Relaxed point defects in SrSbCs (P4/nmm)

Each is one defect in a periodic cell, named by the atoms that it adds and removes. Nearby atoms may have rearranged, and its site needn't be the most stable one. Unless it was free, the lattice is the bulk crystal's, which may come from another functional.

One interstitial H atom (Cs16HSb16Sr16, charge +1), loosely relaxed in r2SCAN+rVV10:
49
Lattice="0 11.3433 -8.7967 11.3433 0 -8.7967 -11.3433 0 -8.7967" pbc="T T T"
Cs -1.527 9.792 -23.121
Cs 1.413 7.143 -20.862
Sb -1.426 4.26 -19.316
Sb -7.098 9.944 -19.293
Sb -1.413 9.934 -19.326
Sb 4.254 9.932 -19.304
Sr 1.399 4.357 -17.662
Sr -4.257 4.26 -17.585
Sr -7.084 7.079 -17.58
Sr -1.43 7.111 -17.593
Sr 4.256 7.099 -17.582
Sr -4.242 9.922 -17.592
Sr 1.417 9.923 -17.584
Sr 7.087 9.92 -17.587
Sb 1.512 1.431 -15.885
Sb -4.254 7.093 -15.853
Sb 1.41 7.089 -15.859
Sb 7.087 7.084 -15.856
H -0.026 1.348 -15.054
Cs -7.097 4.252 -14.313
Cs -1.511 4.37 -14.327
Cs 4.325 4.351 -14.315
Cs -7.011 9.83 -14.314
Cs -1.409 9.937 -14.327
Cs 4.243 9.931 -14.319
Cs -4.208 1.415 -12.06
Cs 7.045 1.418 -12.064
Cs 1.413 7.036 -12.064
Cs 1.456 1.417 -11.974
Cs -4.251 7.1 -12.028
Cs 7.083 7.072 -12.032
Sb -7.107 4.224 -10.485
Sb -1.415 4.248 -10.528
Sb 4.254 4.248 -10.506
Sb -1.419 9.925 -10.511
Sr 9.898 1.421 -8.864
Sr 1.411 9.832 -8.864
Sr -7.03 1.408 -8.811
Sr -1.423 1.418 -8.792
Sr 4.276 1.419 -8.766
Sr -4.246 4.253 -8.794
Sr 1.418 4.259 -8.785
Sr -1.428 7.071 -8.796
Sb -4.27 1.415 -7.07
Sb 1.421 1.42 -7.085
Sb 7.146 1.418 -7.07
Sb 1.412 7.097 -7.063
Cs -1.412 4.243 -5.534
Cs 1.423 1.418 -3.297

One interstitial H atom (Cs16HSb16Sr16, atomic moments summing to 0.4 μB), relaxed in r2SCAN+rVV10:
49
Lattice="0 11.3433 -8.7967 11.3433 0 -8.7967 -11.3433 0 -8.7967" pbc="T T T"
Cs -1.409 9.926 -23.137
Cs 1.409 7.064 -20.863
Sb -1.347 4.246 -19.289
Sb 4.249 9.843 -19.294
Sb -1.428 9.914 -19.316
Sb -7.092 9.99 -19.291
Sr -1.41 1.413 -17.588
Sr 4.246 6.969 -17.553
Sr -1.407 7.075 -17.579
Sr -9.926 9.929 -17.593
Sr -4.266 9.931 -17.576
Sr 1.415 9.898 -17.591
Sr 7.075 9.897 -17.576
Sr 1.524 4.241 -17.54
H 4.248 4.243 -17.152
Sb -4.26 7.078 -15.887
Sb 1.408 1.401 -15.84
Sb 1.412 7.082 -15.839
Sb 7.079 7.074 -15.838
Cs -7.092 4.245 -14.533
Cs -1.431 4.231 -14.33
Cs -7.114 9.915 -14.329
Cs -1.416 9.915 -14.337
Cs 4.232 9.901 -14.326
Cs 4.282 4.266 -14.194
Cs -4.27 1.398 -12.068
Cs -4.262 7.079 -12.072
Cs 1.391 1.392 -12.026
Cs 7.108 1.352 -12.023
Cs 1.368 7.092 -12.025
Cs 7.134 7.134 -12.023
Sb -7.098 4.242 -10.823
Sb -1.496 4.244 -10.497
Sb -1.43 9.911 -10.515
Sb 4.242 4.241 -10.444
Sr -1.44 1.412 -8.791
Sr 4.248 1.371 -8.806
Sr -4.37 4.241 -8.76
Sr 1.374 4.243 -8.803
Sr 7.117 4.242 -8.819
Sr -1.442 7.071 -8.781
Sr 4.247 7.114 -8.815
Sr -7.097 1.519 -8.747
Sb 1.408 1.401 -7.088
Sb 7.086 1.408 -7.087
Sb 1.411 7.084 -7.087
Sb -4.258 1.409 -7.042
Cs -1.443 4.235 -5.529
Cs 1.419 1.415 -3.272
